Relaxed structures from a DFT study of Ga on Zn's site next to a vacancy of In in InGaZnO4 (P2/m); Ga and Zn ordered in rows, on the In site with 6 O at a mean 2.19 Å

They can include metastable forms, forms that only their symmetry keeps from distorting, and reference structures, such as a clean host or a free molecule. Many lattices were held, and may come from another functional. Learned potentials proposed many of the starting structures, and made any amorphous part.

A supercell with the defect (25 Ga, 23 In, 96 O and 23 Zn atoms, charge -1, net moment 1 μB), relaxed in HSE06:
167
Lattice="-6.6269 -7.6318 8.5523 -6.6422 7.5823 -8.6074 -3.3892 -9.5682 -8.6349" pbc="T T T"
O -9.955 -1.927 -14.954
Ga -8.349 -2.928 -14.728
O -13.345 -5.804 -12.825
O -8.375 -2.927 -12.799
O -10.019 -0.066 -12.781
O -10.016 -5.789 -12.69
O -11.656 -2.919 -12.703
O -8.316 2.803 -12.677
In -8.306 -4.919 -11.677
In -11.671 -4.839 -11.697
In -10 -2.001 -11.677
In -6.698 -1.987 -11.68
In -8.333 0.891 -11.663
O -11.753 -6.742 -10.664
O -8.363 -1.027 -10.673
O -10.01 -3.878 -10.56
O -6.72 -3.866 -10.637
O -8.55 -6.654 -10.47
Ga -13.358 -9.615 -8.657
Zn -11.684 -6.74 -8.687
Ga -5.035 -6.71 -8.741
Zn -6.701 -3.85 -8.678
Zn -8.332 -1.01 -8.69
Zn -9.973 1.842 -8.672
Ga -8.379 -6.718 -8.627
Ga -10.015 -3.88 -8.635
Ga -11.663 -1.035 -8.616
Ga -5.035 -1.004 -8.619
Ga -6.684 1.856 -8.613
O -13.418 -7.735 -8.424
O -6.66 -7.65 -8.433
O -10.044 -1.999 -8.403
O -6.722 3.728 -8.411
O -9.979 -7.67 -8.269
O -4.999 -4.867 -8.313
O -11.611 -4.801 -8.308
O -8.402 -4.826 -8.342
O -6.627 -1.921 -8.284
O -8.267 0.92 -8.299
O -13.375 -9.64 -6.481
O -6.743 -9.578 -6.476
O -15.057 -6.787 -6.508
O -8.374 -6.759 -6.475
O -3.432 -3.885 -6.464
O -11.699 -1.034 -6.469
O -11.614 -6.694 -6.354
O -4.973 -6.673 -6.372
O -10.05 -3.883 -6.431
O -13.264 -3.846 -6.372
O -5.043 -0.999 -6.442
O -6.686 1.839 -6.446
O -8.34 4.682 -6.419
O -4.946 4.771 -6.376
O -9.962 -9.561 -6.339
O -6.589 -3.808 -6.331
O -8.25 -0.959 -6.311
O -9.896 1.879 -6.334
Ga -8.339 -10.522 -6.168
Ga -9.992 -7.675 -6.17
Ga -11.645 -4.808 -6.157
Zn -4.938 0.957 -6.187
Zn -11.673 -10.56 -6.071
Zn -5.037 -10.524 -6.088
Zn -13.333 -7.699 -6.108
Ga -3.368 -7.65 -6.084
Zn -8.335 -4.804 -6.083
Ga -5.008 -4.797 -6.079
Zn -9.984 -1.946 -6.065
Ga -6.632 -1.922 -6.109
Ga -8.278 0.921 -6.106
Zn -6.686 -7.667 -6.035
Zn -3.35 -1.938 -6.042
Zn -6.635 3.773 -6.027
O -13.318 -13.173 -4.329
O -8.339 -10.531 -4.225
O -9.991 -7.669 -4.226
O -11.656 -4.815 -4.217
O -5.005 -4.816 -4.171
O -13.301 -1.973 -4.223
O -6.631 -1.929 -4.171
O -8.275 0.931 -4.168
O -5.122 0.852 -4.177
O -9.989 -13.379 -4.144
O -11.635 -10.524 -4.098
O -13.301 -7.682 -4.122
O -6.646 -7.647 -4.066
O -8.298 -4.793 -4.092
O -9.953 -1.923 -4.081
O -3.333 -1.933 -4.073
O -11.59 0.92 -4.079
In -11.71 -12.503 -3.139
In -8.37 -12.449 -3.104
In -10.002 -9.589 -3.104
In -6.685 -9.578 -3.08
In -11.651 -6.725 -3.123
In -8.333 -6.713 -3.08
In -13.305 -3.849 -3.104
In -9.982 -3.846 -3.092
In -6.664 -3.847 -3.06
In -11.648 -0.993 -3.087
In -8.301 -0.979 -3.072
In -1.724 -0.875 -3.058
In -9.97 1.865 -3.07
In -5.011 -6.708 -3.019
In -3.325 -3.826 -3.045
In -4.949 -1 -2.957
In -6.639 1.921 -2.942
O -6.715 -11.497 -2.095
O -8.363 -8.636 -2.09
O -10.01 -5.772 -2.106
O -3.353 -5.751 -2.056
O -11.653 -2.915 -2.092
O -8.354 -14.345 -1.98
O -11.491 -14.246 -1.988
O -9.999 -11.479 -1.987
O -11.659 -8.617 -1.995
O -5.007 -8.626 -1.955
O -13.296 -5.777 -1.996
O -6.669 -5.756 -1.956
O -8.309 -2.887 -1.968
O -5.017 -2.945 -2.042
O -9.955 -0.037 -1.959
O -6.651 -0.038 -2.049
O -1.672 -2.866 -1.937
O -3.349 -0.215 -1.854
Ga -8.383 -14.344 -0.063
Ga -10.021 -11.505 -0.066
Zn -6.68 -11.477 -0.112
Zn -8.332 -8.628 -0.092
Zn -9.949 -5.741 -0.12
Zn -11.627 -2.899 -0.096
Zn -4.98 -2.878 -0.056
Zn -6.646 -0.03 -0.054
Ga -6.662 -5.755 -0.003
Ga -8.314 -2.894 -0.012
Ga -1.68 -2.875 -0.006
Ga -3.322 -0.034 -0.009
O -10.072 -9.629 0.144
O -6.698 -3.865 0.15
O -10.048 -15.229 0.243
O -8.409 -12.467 0.167
O -11.685 -6.746 0.154
O -5.042 -6.737 0.151
O -8.36 -1.005 0.165
O -6.612 -9.547 0.262
O -8.266 -6.685 0.257
O -9.916 -3.814 0.251
O -3.272 -3.803 0.315
O -1.702 -1.003 0.278
O -11.568 -0.95 0.278
O -4.944 -0.935 0.355
O -6.661 -5.754 2.071
O -8.312 -2.903 2.078
O -8.27 -8.6 2.166
O -9.869 -5.696 2.219
O -4.899 -2.841 2.263
Zn -8.336 -12.422 2.498
Ga -6.657 -9.543 2.459
Ga -8.263 -6.693 2.458
Ga -9.925 -3.809 2.471
Zn -6.625 -3.828 2.523
Ga -3.293 -3.817 2.482
Zn -4.989 -6.682 2.559
O -8.085 -6.796 4.292
In -6.704 -5.74 5.491
O -6.656 -7.652 6.542
Zn -6.634 -7.645 8.503
